Relaxed point defects in KCuO (Ibca)

Each is one defect in a periodic cell, named by the atoms that it adds and removes. Nearby atoms may have rearranged, and its site needn't be the most stable one. Unless it was free, the lattice is the bulk crystal's, which may come from another functional.

One K vacancy (Cu24K23O24, charge -1), relaxed in r2SCAN:
71
Lattice="0 10.2475 0 -13.0944 0 0 -6.5472 5.1237 10.3681" pbc="T T T"
Cu -9.807 4.111 0.032
Cu -3.22 6.086 0
O -4.996 5.965 0.24
O -8.194 9.294 0.156
O -1.495 1.074 0.262
O -11.613 4.073 0.262
K -11.894 1.489 0.987
K -1.238 3.65 0.993
K -7.395 6.883 1.022
Cu -4.84 4.924 1.719
Cu -11.471 5.142 1.73
Cu -8.293 10.27 1.677
Cu -1.666 10.256 1.732
K -5.363 11.379 2.326
K -7.703 3.638 2.447
K -14.354 6.602 2.47
K -11.894 8.786 2.458
O -5.028 3.879 3.205
O -11.597 6.207 3.201
O -14.588 9.185 3.198
O -8.061 11.272 3.188
Cu -9.786 6.187 3.408
Cu -9.854 11.308 3.448
Cu -3.239 3.965 3.48
Cu -3.286 9.173 3.516
O -14.534 4.063 3.728
O -7.987 6.181 3.668
O -11.655 11.326 3.703
O -5.049 9.155 3.917
K -5.265 6.547 4.338
K -11.854 3.659 4.435
K -7.714 8.776 4.417
K -14.346 11.715 4.462
Cu -8.174 5.132 5.149
Cu -14.718 5.135 5.188
Cu -11.481 10.263 5.173
Cu -4.864 10.301 5.304
K -5.318 3.649 5.911
K -11.847 6.594 5.924
K -7.758 11.738 5.891
K -14.34 8.802 5.954
O -8.031 4.078 6.629
O -11.604 9.19 6.633
O -14.583 6.205 6.658
O -5.039 11.381 6.763
Cu -9.828 4.058 6.883
Cu -16.385 6.195 6.889
Cu -9.801 9.215 6.874
Cu -16.333 11.367 6.995
O -5.094 6.207 7.106
O -8.005 9.214 7.134
O -11.62 4.035 7.153
O -14.529 11.34 7.209
K -7.807 6.609 7.88
K -5.301 8.783 7.911
K -14.301 13.928 7.927
K -11.819 11.741 7.966
Cu -11.465 5.084 8.648
Cu -18.104 5.161 8.596
Cu -8.143 10.258 8.624
Cu -14.706 10.305 8.702
K -11.886 8.768 9.3
K -14.321 6.635 9.375
K -18.411 11.75 9.428
K -7.893 13.899 9.396
O -11.618 6.262 10.012
O -7.967 11.3 10.111
O -18.324 14.359 10.075
O -14.558 9.237 10.16
Cu -9.835 6.213 10.325
Cu -16.523 14.372 10.309

One Cu vacancy (Cu23K24O24, charge -1), relaxed in r2SCAN:
71
Lattice="0 10.2475 0 -13.0944 0 0 -6.5472 5.1237 10.3681" pbc="T T T"
Cu -9.849 9.202 0.034
O -1.459 1.357 0.108
O -11.612 4.128 0.217
O -5.086 6.19 0.255
O -8.042 9.183 0.259
K -1.25 3.773 0.943
K -12.03 1.504 0.958
K -7.777 6.604 0.993
K -5.278 8.793 0.993
Cu -11.447 5.13 1.726
Cu -4.919 5.126 1.727
Cu -8.181 10.248 1.728
K -5.281 1.459 2.46
K -7.778 3.648 2.465
K -14.343 6.479 2.511
K -12.033 8.749 2.49
O -5.085 4.062 3.2
O -11.611 6.128 3.237
O -8.039 11.315 3.195
O -14.55 8.891 3.355
Cu -9.847 11.296 3.42
Cu -3.289 4.023 3.468
Cu -9.813 6.161 3.467
Cu -3.222 9.007 3.498
O -14.593 3.971 3.748
O -8.012 6.19 3.708
O -5.048 9.176 3.668
O -11.648 11.271 3.662
K -14.411 11.49 3.965
K -5.283 6.599 4.448
K -7.754 8.788 4.429
K -11.912 3.587 4.493
Cu -4.871 10.228 5.146
Cu -14.746 5.019 5.235
Cu -8.152 5.124 5.185
Cu -11.481 10.243 5.163
K -5.302 3.657 5.949
K -11.877 6.586 5.918
K -7.747 11.764 5.887
K -14.326 8.725 5.995
O -11.603 9.19 6.649
O -5.023 11.302 6.614
O -7.984 4.072 6.663
O -14.555 6.088 6.704
Cu -9.774 4.067 6.948
Cu -16.353 6.134 6.944
Cu -9.805 9.24 6.879
Cu -16.319 11.309 6.875
O -8.008 9.289 7.122
O -11.573 4.078 7.207
O -5.057 6.186 7.174
O -14.529 11.303 7.161
K -7.782 6.65 7.831
K -5.327 8.792 7.901
K -11.848 11.72 7.871
K -14.294 13.86 7.936
Cu -14.698 10.25 8.638
Cu -8.2 10.359 8.589
Cu -18.031 5.126 8.655
Cu -11.423 5.156 8.672
K -18.461 11.789 9.328
K -14.306 6.589 9.397
K -11.83 8.778 9.375
K -7.866 14.131 9.853
O -14.558 9.188 10.118
O -8.047 11.406 10.076
O -11.598 6.204 10.153
O -18.196 14.349 10.158
Cu -9.773 6.364 10.33
Cu -16.361 9.22 10.356
Cu -9.837 11.354 10.356

One interstitial O atom (Cu24K24O25, charge -2), relaxed in r2SCAN:
73
Lattice="0 10.2475 0 -13.0944 0 0 -6.5472 5.1237 10.3681" pbc="T T T"
Cu -9.891 4.028 0.023
O -5.23 5.954 0.015
Cu -9.855 9.178 0.023
Cu -3.345 6.158 0.056
O -1.481 1.115 0.241
O -11.687 4.088 0.286
O -8.058 9.137 0.254
K -11.916 1.51 1.015
K -1.365 3.756 1.028
K -7.704 6.532 0.95
K -5.129 8.536 1.101
Cu -4.927 5.074 1.687
Cu -11.466 5.153 1.749
Cu -8.162 10.19 1.734
Cu -1.607 10.34 1.753
O -3.656 6.655 2.15
K -5.276 1.462 2.443
K -7.675 3.645 2.463
K -14.323 6.688 2.466
K -11.872 8.78 2.501
O -5.088 3.993 3.245
O -11.564 6.202 3.234
O -7.995 11.264 3.199
O -14.5 9.33 3.253
Cu -9.79 11.307 3.449
Cu -3.285 4.04 3.503
Cu -9.767 6.191 3.46
Cu -3.228 9.278 3.494
O -7.974 6.174 3.702
O -11.588 11.348 3.701
O -14.555 4.065 3.762
O -5.037 9.313 3.793
K -5.069 6.627 4.305
K -11.878 3.663 4.421
K -7.657 8.742 4.458
K -14.366 11.765 4.519
Cu -14.74 5.11 5.239
Cu -8.145 5.124 5.18
Cu -11.461 10.25 5.151
Cu -4.883 10.35 5.264
K -5.302 3.708 5.927
K -11.878 6.568 5.918
K -14.344 8.771 5.93
K -7.754 11.724 5.931
O -11.637 9.141 6.583
O -8.011 4.075 6.668
O -14.575 6.174 6.723
Cu -9.835 9.159 6.846
O -5.065 11.381 6.763
Cu -9.813 4.058 6.886
Cu -16.372 6.195 6.994
Cu -16.361 11.329 7.015
O -11.613 4.044 7.124
O -8.049 9.2 7.147
O -5.076 6.227 7.242
O -14.557 11.278 7.232
K -7.783 6.609 7.897
K -5.38 8.823 7.917
K -11.815 11.672 7.866
K -14.293 13.859 7.94
Cu -11.453 5.054 8.637
Cu -8.273 10.283 8.631
Cu -18.037 5.146 8.7
Cu -14.754 10.179 8.676
K -14.3 6.54 9.435
K -11.868 8.701 9.35
K -18.488 11.736 9.436
K -7.881 13.882 9.431
O -11.62 6.085 10.118
O -14.653 9.08 10.122
O -8.025 11.329 10.094
O -18.208 14.326 10.168
Cu -9.825 6.159 10.363

One interstitial O atom (Cu24K24O25, charge -1, atomic moments summing to 0.9 μB), relaxed in r2SCAN:
73
Lattice="0 10.2475 0 -13.0944 0 0 -6.5472 5.1237 10.3681" pbc="T T T"
Cu -3.277 1.047 0
Cu -9.866 4.042 0.031
O -5.201 5.955 0.036
Cu -9.84 9.18 0.02
Cu -3.339 6.229 0.113
O -1.48 1.112 0.248
O -11.665 4.088 0.281
O -8.043 9.145 0.263
K -11.891 1.496 1.011
K -1.295 3.72 1.014
K -7.744 6.549 0.963
K -5.238 8.635 1.059
Cu -4.866 5.179 1.729
Cu -8.175 10.205 1.738
Cu -1.616 10.323 1.747
Cu -11.463 5.144 1.751
O -3.707 6.724 2.061
K -5.308 1.439 2.458
K -7.717 3.638 2.474
K -14.32 6.652 2.497
K -11.869 8.775 2.489
O -5.092 4.005 3.191
O -11.574 6.19 3.235
O -14.534 9.28 3.229
O -8.007 11.273 3.206
Cu -3.295 3.97 3.485
Cu -9.774 6.18 3.457
Cu -3.251 9.264 3.481
Cu -9.802 11.3 3.46
O -7.976 6.17 3.699
O -11.6 11.324 3.71
O -14.585 4.029 3.751
O -5.052 9.288 3.784
K -11.868 3.648 4.436
K -5.106 6.637 4.354
K -7.693 8.75 4.466
K -14.342 11.724 4.51
Cu -14.747 5.087 5.22
Cu -8.146 5.124 5.182
Cu -11.457 10.237 5.165
Cu -4.89 10.331 5.255
K -5.308 3.693 5.927
K -11.867 6.568 5.921
K -14.335 8.767 5.93
K -7.761 11.726 5.929
O -11.623 9.141 6.611
O -8.01 4.076 6.669
O -14.566 6.161 6.688
O -5.061 11.366 6.749
Cu -9.809 4.059 6.907
Cu -9.827 9.167 6.888
Cu -16.36 6.194 6.963
Cu -16.358 11.317 7.002
O -11.609 4.044 7.145
O -5.063 6.216 7.211
O -8.041 9.211 7.184
O -14.556 11.269 7.229
K -7.776 6.609 7.899
K -5.35 8.805 7.923
K -11.839 11.68 7.854
K -14.304 13.863 7.933
Cu -11.452 5.071 8.644
Cu -8.25 10.295 8.65
Cu -18.016 5.143 8.675
Cu -14.739 10.182 8.682
K -11.866 8.692 9.349
K -14.321 6.546 9.416
K -18.467 11.739 9.429
K -7.826 13.911 9.422
O -11.621 6.106 10.127
O -14.622 9.101 10.142
O -8.047 11.353 10.106
O -18.188 14.33 10.148

One interstitial K atom (Cu24K25O24, charge +1), relaxed in r2SCAN:
73
Lattice="0 10.2475 0 -13.0944 0 0 -6.5472 5.1237 10.3681" pbc="T T T"
Cu -3.266 6.232 0.001
O -1.489 1.124 0.208
O -11.621 4.067 0.214
O -5.053 6.207 0.278
O -8.057 9.227 0.278
K -11.875 1.482 1.001
K -1.229 3.702 1.003
K -7.756 6.614 0.957
K -5.348 8.818 0.953
K -13.096 7.73 1.285
Cu -11.46 5.141 1.669
Cu -4.923 5.125 1.735
Cu -8.188 10.303 1.738
Cu -1.641 10.307 1.671
K -5.331 1.494 2.436
K -7.774 3.69 2.442
K -2.051 6.536 2.86
K -11.03 8.89 2.864
O -11.624 6.263 3.105
O -14.578 9.173 3.101
O -5.119 4.065 3.201
O -7.99 11.366 3.203
Cu -9.825 6.175 3.398
Cu -3.281 9.254 3.398
Cu -3.339 3.944 3.509
Cu -9.77 11.487 3.509
O -8.037 6.251 3.662
O -5.069 9.189 3.662
O -14.639 3.97 3.775
O -11.565 11.447 3.773
K -11.927 3.746 4.412
K -14.269 11.677 4.418
K -5.402 6.596 4.452
K -7.7 8.839 4.462
Cu -8.211 5.18 5.124
Cu -4.887 10.264 5.12
Cu -14.76 5.016 5.265
Cu -11.446 10.398 5.262
K -5.357 3.665 5.91
K -11.894 6.642 5.907
K -14.313 8.79 5.911
K -7.758 11.767 5.911
O -8.08 4.104 6.576
O -5.023 11.327 6.58
O -14.6 6.184 6.651
O -11.603 9.248 6.661
Cu -9.882 4.117 6.822
Cu -16.316 11.307 6.833
Cu -16.399 6.18 6.893
Cu -9.803 9.262 6.904
O -11.667 4.124 7.13
O -14.532 11.304 7.139
O -5.102 6.177 7.16
O -8.006 9.265 7.173
K -7.81 6.673 7.858
K -5.295 8.761 7.86
K -11.868 11.787 7.925
K -14.336 13.895 7.924
Cu -18.039 5.131 8.639
Cu -11.476 5.157 8.617
Cu -14.718 10.259 8.621
Cu -8.153 10.322 8.646
K -18.258 11.686 9.188
K -7.948 13.996 9.184
K -14.341 6.626 9.368
K -11.864 8.809 9.371
O -11.634 6.213 10.092
O -14.57 9.216 10.104
O -8.015 11.404 10.113
O -18.185 14.285 10.097
Cu -9.838 6.236 10.342
Cu -16.367 9.199 10.351
Cu -16.389 14.326 10.36

One interstitial Cu atom (Cu25K24O24, charge +1), relaxed in r2SCAN:
73
Lattice="0 10.2475 0 -13.0944 0 0 -6.5472 5.1237 10.3681" pbc="T T T"
Cu -9.828 9.276 0.013
Cu -0.006 10.22 0.007
Cu -3.333 6.034 0.051
O -11.57 4.222 0.205
O -1.465 1.026 0.294
O -5.123 6.158 0.275
O -8.05 9.257 0.265
K -1.119 3.592 1.03
K -7.798 6.617 0.975
K -5.362 8.738 1.039
K -11.247 1.821 1.204
Cu -4.951 5.092 1.745
Cu -11.42 5.235 1.709
Cu -1.646 10.185 1.801
Cu -8.186 10.294 1.756
K -5.305 1.457 2.484
K -7.749 3.644 2.455
K -14.331 6.593 2.467
K -11.822 8.809 2.613
O -5.073 4.029 3.214
O -11.611 6.224 3.219
O -14.586 9.168 3.287
O -7.979 11.3 3.255
Cu -3.272 4.042 3.445
Cu -9.809 6.199 3.452
Cu -3.294 9.181 3.498
Cu -9.757 11.302 3.596
O -14.571 4.067 3.696
O -8.007 6.177 3.668
O -5.088 9.189 3.727
O -11.564 11.356 3.795
K -11.916 3.697 4.421
K -5.309 6.583 4.413
K -7.771 8.743 4.452
K -14.321 11.736 4.484
Cu -8.189 5.087 5.113
Cu -14.743 5.122 5.174
Cu -4.927 10.241 5.207
Cu -11.451 10.28 5.258
K -5.343 3.627 5.891
K -11.894 6.621 5.914
K -14.348 8.783 5.969
K -7.75 11.659 5.953
O -8.096 4.005 6.573
O -14.576 6.176 6.652
O -11.647 9.19 6.702
O -5.09 11.298 6.684
Cu -9.903 4.07 6.769
Cu -16.369 6.188 6.89
Cu -9.845 9.157 6.916
Cu -16.387 11.325 6.936
O -11.68 4.072 7.119
O -5.076 6.192 7.097
O -8.044 9.126 7.144
O -14.586 11.343 7.165
K -7.827 6.544 7.766
K -5.325 8.765 7.903
K -11.909 11.722 7.917
K -14.348 13.911 7.894
Cu -11.467 5.071 8.621
Cu -18.003 5.172 8.579
Cu -14.699 10.273 8.63
Cu -8.23 10.118 8.654
K -8.412 13.521 9.159
K -14.287 6.62 9.342
K -18.536 11.752 9.347
K -11.852 8.741 9.398
O -11.594 6.104 10.115
O -14.527 9.202 10.095
O -18.177 14.31 10.077
O -8.081 11.121 10.165
Cu -16.318 9.324 10.316
Cu -9.817 6.066 10.363

O in place of one K atom (Cu24K23O25, charge -1), relaxed in r2SCAN:
72
Lattice="0 10.2475 0 -13.0944 0 0 -6.5472 5.1237 10.3681" pbc="T T T"
Cu -3.339 1.074 0.017
Cu -9.949 9.281 0.021
O -5.046 5.849 0.238
O -1.55 1.142 0.317
O -11.705 4.106 0.269
O -8.172 9.365 0.259
K -11.927 1.505 1.029
K -1.302 3.706 0.996
K -5.886 8.272 1.142
Cu -11.513 5.156 1.747
Cu -8.327 10.411 1.733
Cu -4.807 4.952 1.758
Cu -1.708 10.295 1.77
K -7.789 3.949 2.328
K -5.434 1.39 2.429
K -14.389 6.604 2.489
K -11.916 8.774 2.482
O -11.647 6.205 3.231
O -14.662 9.185 3.211
O -8.104 11.457 3.215
O -5.043 3.989 3.28
Cu -3.373 9.163 3.443
Cu -3.25 4.011 3.527
Cu -9.844 6.226 3.5
Cu -9.89 11.365 3.505
O -14.544 4.041 3.736
O -5.167 9.147 3.725
O -11.687 11.276 3.764
O -8.066 6.233 3.85
K -11.864 3.649 4.434
K -5.4 6.558 4.447
K -7.878 8.817 4.39
K -14.348 11.696 4.486
Cu -14.722 5.093 5.212
Cu -8.226 5.093 5.249
Cu -11.491 10.185 5.211
Cu -4.976 10.213 5.191
K -14.369 8.74 5.931
K -7.813 11.716 5.917
K -5.37 3.623 5.957
K -11.847 6.492 6.057
O -8.039 4.01 6.704
O -14.593 6.143 6.686
O -11.635 9.107 6.673
O -5.131 11.28 6.663
Cu -9.849 3.974 6.89
Cu -16.399 6.152 6.911
Cu -16.428 11.284 6.909
Cu -9.844 9.17 6.953
O -5.105 6.181 7.15
O -11.646 3.99 7.151
O -8.05 9.201 7.22
O -14.636 11.292 7.174
K -7.819 6.586 7.92
K -5.353 8.772 7.915
K -11.954 11.66 7.924
K -14.372 13.832 8.006
Cu -18.095 5.139 8.645
Cu -14.804 10.233 8.66
Cu -8.208 10.298 8.663
Cu -11.311 4.608 8.9
K -14.307 6.538 9.335
K -11.973 8.663 9.357
K -18.408 11.77 9.403
K -7.907 13.94 9.434
O -10.532 13.248 9.562
O -14.675 9.044 10.021
O -11.654 6.025 10.067
O -8.084 11.372 10.122
O -18.298 14.358 10.137
Cu -9.916 11.596 10.247
Cu -16.454 9.153 10.345

O in place of one K atom (Cu24K23O25, charge -3), loosely relaxed in r2SCAN:
72
Lattice="0 10.2475 0 -13.0944 0 0 -6.5472 5.1237 10.3681" pbc="T T T"
Cu -9.819 9.27 0.03
Cu -9.84 4.069 0.069
Cu -3.371 6.382 0.063
O -11.649 4.107 0.262
O -8.018 9.279 0.277
O -1.613 1.239 0.361
O -5.204 6.161 0.483
K -12.023 1.553 0.994
K -7.771 6.627 1.02
K -1.437 3.779 1.074
K -5.263 8.871 1.197
Cu -11.512 5.242 1.68
Cu -8.202 10.286 1.786
Cu -1.748 10.38 1.791
Cu -4.861 5.159 1.929
K -7.446 3.446 2.498
K -14.438 6.69 2.5
K -11.985 8.856 2.476
O -11.679 6.328 3.128
O -14.645 9.301 3.257
O -8.153 11.256 3.316
Cu -9.889 6.281 3.427
O -5.022 4.164 3.46
Cu -9.948 11.302 3.454
Cu -3.33 9.255 3.611
Cu -3.237 4.145 3.661
O -8.087 6.248 3.684
O -11.751 11.325 3.662
O -14.519 4.176 3.809
O -5.106 9.138 3.944
K -11.866 3.73 4.211
K -7.792 8.807 4.489
K -5.387 6.607 4.57
K -14.36 11.826 4.55
Cu -8.237 5.147 5.128
Cu -11.532 10.319 5.177
Cu -14.689 5.22 5.3
Cu -4.959 10.342 5.289
K -5.367 3.676 6.024
K -14.281 8.8 5.963
K -7.858 11.752 5.963
K -11.792 6.537 6.432
O -8.059 4.09 6.6
O -11.726 3.913 6.743
Cu -9.915 3.99 6.679
O -11.644 9.278 6.66
O -14.592 6.254 6.801
O -5.126 11.393 6.779
Cu -9.849 9.264 6.922
Cu -16.391 6.248 7.035
Cu -16.42 11.366 7.027
O -8.059 9.224 7.22
O -5.108 6.247 7.251
O -14.622 11.325 7.252
K -7.883 6.577 7.89
K -11.78 11.821 7.946
K -5.398 8.835 7.964
K -14.085 13.946 7.953
Cu -18.056 5.174 8.711
Cu -14.765 10.251 8.714
Cu -8.241 10.29 8.711
Cu -10.948 4.685 8.937
O -11.478 6.481 9.204
K -14.131 6.62 9.437
K -11.85 9.019 9.438
K -18.511 11.812 9.444
K -7.918 13.921 9.393
O -10.328 13.295 9.46
Cu -9.905 6.462 10.144
O -14.592 9.181 10.185
O -8.034 11.325 10.187
O -18.175 14.375 10.189

O in place of one K atom (Cu24K23O25, charge -2, atomic moments summing to 0.9 μB), relaxed in r2SCAN:
72
Lattice="0 10.2475 0 -13.0944 0 0 -6.5472 5.1237 10.3681" pbc="T T T"
Cu -9.831 9.264 0.045
Cu -9.84 4.087 0.084
O -1.624 1.187 0.295
O -11.65 4.094 0.29
O -8.033 9.286 0.296
O -5.188 6.242 0.421
K -11.991 1.53 1.03
K -7.772 6.644 1.041
K -1.38 3.745 1.053
K -5.306 9 1.149
Cu -11.511 5.191 1.74
Cu -1.763 10.345 1.742
Cu -8.252 10.303 1.799
Cu -4.868 5.247 1.878
K -7.446 3.454 2.495
K -14.417 6.68 2.497
K -11.955 8.836 2.514
O -11.68 6.279 3.188
O -14.641 9.285 3.215
O -8.185 11.274 3.325
O -5.018 4.238 3.386
Cu -9.884 6.262 3.454
Cu -9.972 11.327 3.516
Cu -3.237 4.182 3.585
Cu -3.329 9.229 3.562
O -8.082 6.253 3.688
O -11.775 11.339 3.737
O -14.525 4.16 3.794
O -5.107 9.147 3.888
K -11.879 3.73 4.356
K -7.805 8.811 4.484
K -14.413 11.796 4.5
K -5.377 6.636 4.575
Cu -8.198 5.15 5.124
Cu -11.547 10.303 5.227
Cu -4.958 10.332 5.249
Cu -14.692 5.212 5.277
K -5.319 3.674 5.977
K -14.315 8.804 5.95
K -7.801 11.729 5.955
K -11.804 6.582 6.404
O -7.987 4.071 6.576
Cu -9.813 3.973 6.727
O -11.644 9.259 6.713
O -5.114 11.375 6.748
O -14.575 6.238 6.78
O -11.621 3.984 6.948
Cu -16.374 6.234 7.023
Cu -9.846 9.256 6.963
Cu -16.411 11.36 6.998
O -8.052 9.223 7.238
O -14.614 11.338 7.236
O -5.084 6.238 7.254
K -7.814 6.589 7.88
K -11.859 11.774 7.945
K -5.356 8.835 7.96
K -14.188 13.943 7.976
Cu -18.028 5.164 8.713
Cu -14.76 10.277 8.711
Cu -8.223 10.299 8.712
Cu -11.079 4.643 8.753
O -11.579 6.362 9.403
K -14.224 6.64 9.446
K -18.476 11.79 9.447
O -10.317 13.313 9.369
K -7.853 13.935 9.373
K -11.866 8.958 9.496
Cu -9.92 6.361 10.14
O -14.592 9.216 10.188
O -8.069 11.347 10.185
O -18.183 14.365 10.193
Cu -9.93 11.639 10.359

O in place of one Cu atom (Cu23K24O25, charge -1), loosely relaxed in r2SCAN:
72
Lattice="0 10.2475 0 -13.0944 0 0 -6.5472 5.1237 10.3681" pbc="T T T"
Cu -3.201 1.284 0.02
Cu -9.809 4.068 0.005
O -1.439 1.43 0.189
O -11.61 4.119 0.197
O -7.964 9.222 0.244
O -5.083 6.216 0.258
K -11.961 1.485 0.893
K -1.207 3.855 0.913
K -7.759 6.639 1.01
K -5.214 8.813 0.992
Cu -11.439 5.076 1.735
Cu -4.928 5.139 1.723
Cu -8.152 10.274 1.717
O -14.37 9.019 2.113
K -11.773 8.661 2.445
K -5.342 1.484 2.471
K -7.799 3.659 2.488
K -14.329 6.461 2.472
O -5.113 4.071 3.193
O -8.054 11.326 3.201
K -14.459 11.43 3.152
O -11.623 6.044 3.26
Cu -3.315 4.019 3.449
Cu -9.864 11.291 3.392
Cu -9.828 6.117 3.484
O -14.625 8.781 3.588
O -11.67 11.241 3.58
O -14.623 3.96 3.723
O -8.029 6.194 3.708
Cu -3.34 8.954 3.688
O -5.126 9.19 3.715
K -7.804 8.79 4.415
K -12.016 3.511 4.526
K -5.373 6.565 4.456
Cu -11.535 10.251 5.106
Cu -14.776 5.06 5.177
Cu -8.175 5.129 5.189
Cu -4.929 10.278 5.176
K -5.31 3.662 5.946
K -11.909 6.591 5.904
K -7.797 11.776 5.905
K -14.317 8.866 6.111
O -14.562 6.16 6.627
O -11.649 9.228 6.617
O -5.034 11.342 6.641
O -7.996 4.078 6.658
Cu -9.849 9.23 6.834
Cu -16.356 6.195 6.888
Cu -16.327 11.354 6.924
Cu -9.784 4.084 6.955
O -8.049 9.231 7.079
O -11.58 4.11 7.23
O -5.057 6.21 7.15
O -14.559 11.367 7.306
K -7.787 6.622 7.878
K -5.335 8.8 7.891
K -11.872 11.742 7.865
K -14.282 13.927 7.884
Cu -8.222 10.301 8.547
Cu -17.972 5.139 8.616
Cu -11.396 5.195 8.686
Cu -14.726 10.277 8.74
K -18.493 11.793 9.335
K -14.283 6.608 9.363
K -11.813 8.804 9.373
K -7.819 14.15 9.928
O -8.059 11.387 9.998
O -18.105 14.343 10.101
O -11.565 6.235 10.174
O -14.548 9.165 10.177
Cu -9.841 11.356 10.315
Cu -16.312 14.354 10.349

O in place of one Cu atom (Cu23K24O25, charge -3), relaxed in r2SCAN:
72
Lattice="0 10.2475 0 -13.0944 0 0 -6.5472 5.1237 10.3681" pbc="T T T"
Cu -3.315 6.257 0.001
O -1.475 1.089 0.19
O -5.104 6.236 0.292
O -7.979 9.063 0.257
O -9.641 1.22 0.444
O -11.734 4.162 0.623
K -1.25 3.724 0.913
K -7.902 6.483 0.931
K -12.001 1.501 1.082
K -5.49 8.825 1.055
K -8.905 3.376 1.722
Cu -8.37 10.339 1.652
Cu -1.657 10.263 1.657
Cu -4.924 5.189 1.775
Cu -11.55 5.306 1.946
K -14.303 6.677 2.415
K -11.739 8.862 2.372
K -5.588 1.62 2.495
O -14.607 9.225 3.143
O -4.992 4.159 3.267
O -8.102 11.33 3.286
Cu -3.2 4.133 3.442
O -11.635 6.404 3.414
Cu -3.31 9.24 3.411
Cu -9.824 6.321 3.548
O -14.486 4.114 3.624
Cu -9.889 11.297 3.573
O -8.016 6.262 3.681
O -5.094 9.225 3.714
O -11.708 11.336 3.777
K -14.354 11.777 4.298
K -7.795 8.873 4.374
K -11.827 3.681 4.481
K -5.348 6.674 4.497
Cu -14.641 5.149 5.114
Cu -8.158 5.17 5.122
Cu -11.559 10.274 5.24
Cu -4.937 10.278 5.196
K -5.326 3.721 5.908
K -14.355 8.81 5.853
K -7.762 11.806 5.897
K -11.824 6.654 6.041
O -7.977 4.166 6.637
O -14.482 6.201 6.585
O -5.076 11.418 6.6
O -11.724 9.228 6.728
Cu -16.282 6.147 6.828
Cu -16.364 11.437 6.766
Cu -9.765 4.152 6.917
Cu -9.916 9.261 6.917
O -14.549 11.491 6.922
O -8.127 9.314 7.093
O -11.562 4.094 7.19
O -4.958 6.188 7.173
K -7.511 6.818 7.869
K -11.876 11.79 7.922
K -14.37 13.936 7.931
Cu -14.652 10.422 8.409
Cu -17.95 5.053 8.627
Cu -8.236 10.344 8.584
Cu -11.411 5.113 8.691
K -16.968 8.261 9.038
K -14.19 6.567 9.32
K -7.688 13.941 9.316
K -11.902 8.836 9.435
K -18.323 11.524 9.357
O -14.525 9.275 9.744
O -18.204 14.161 10.028
O -11.609 6.199 10.148
O -8.074 11.384 10.074
Cu -16.353 14.285 10.308
Cu -9.817 6.216 10.362

O in place of one Cu atom (Cu23K24O25, charge -2, atomic moments summing to 0.9 μB), relaxed in r2SCAN:
72
Lattice="0 10.2475 0 -13.0944 0 0 -6.5472 5.1237 10.3681" pbc="T T T"
O -1.474 1.062 0.209
O -5.065 6.281 0.273
O -9.576 1.116 0.409
O -8.012 9.09 0.382
O -11.64 4.081 0.641
K -1.213 3.706 0.922
K -7.838 6.457 0.937
K -12.004 1.466 1.06
K -5.431 8.842 1.054
Cu -8.387 10.462 1.644
K -8.956 3.415 1.718
Cu -1.676 10.233 1.672
Cu -4.895 5.237 1.762
Cu -11.55 5.278 1.933
K -14.342 6.662 2.43
K -11.838 8.844 2.385
K -5.55 1.678 2.495
O -4.987 4.204 3.246
O -14.632 9.21 3.169
O -8.102 11.362 3.285
Cu -3.197 4.141 3.43
O -11.67 6.398 3.375
Cu -3.335 9.252 3.441
Cu -9.856 6.333 3.518
O -14.487 4.097 3.628
Cu -9.891 11.301 3.605
O -8.05 6.277 3.663
O -5.123 9.279 3.729
O -11.703 11.323 3.766
K -14.377 11.767 4.333
K -7.803 8.866 4.387
K -11.857 3.677 4.474
K -5.355 6.693 4.498
Cu -14.647 5.134 5.115
Cu -8.185 5.18 5.104
Cu -11.573 10.254 5.227
Cu -4.93 10.305 5.231
K -5.334 3.703 5.863
K -14.368 8.797 5.868
K -7.748 11.801 5.918
K -11.835 6.642 6.011
O -7.983 4.164 6.609
O -14.503 6.178 6.595
O -11.726 9.212 6.715
O -5.059 11.416 6.659
Cu -16.301 6.117 6.837
Cu -16.35 11.44 6.84
Cu -9.768 4.138 6.899
Cu -9.916 9.247 6.898
O -14.536 11.497 6.977
O -8.126 9.295 7.069
O -11.564 4.093 7.178
O -4.982 6.171 7.162
K -7.553 6.795 7.857
K -11.85 11.785 7.904
K -14.348 13.944 7.969
Cu -14.632 10.396 8.435
Cu -17.997 5.02 8.581
Cu -8.207 10.297 8.579
Cu -11.402 5.118 8.672
K -16.998 8.293 8.938
K -14.118 6.637 9.246
K -7.718 13.923 9.306
K -11.84 8.858 9.439
K -18.357 11.519 9.386
O -14.516 9.23 9.758
O -18.189 14.179 10.024
O -11.605 6.197 10.136
O -8.03 11.34 10.067
Cu -16.359 14.453 10.348
Cu -9.813 6.205 10.361
Cu -9.821 11.388 10.357
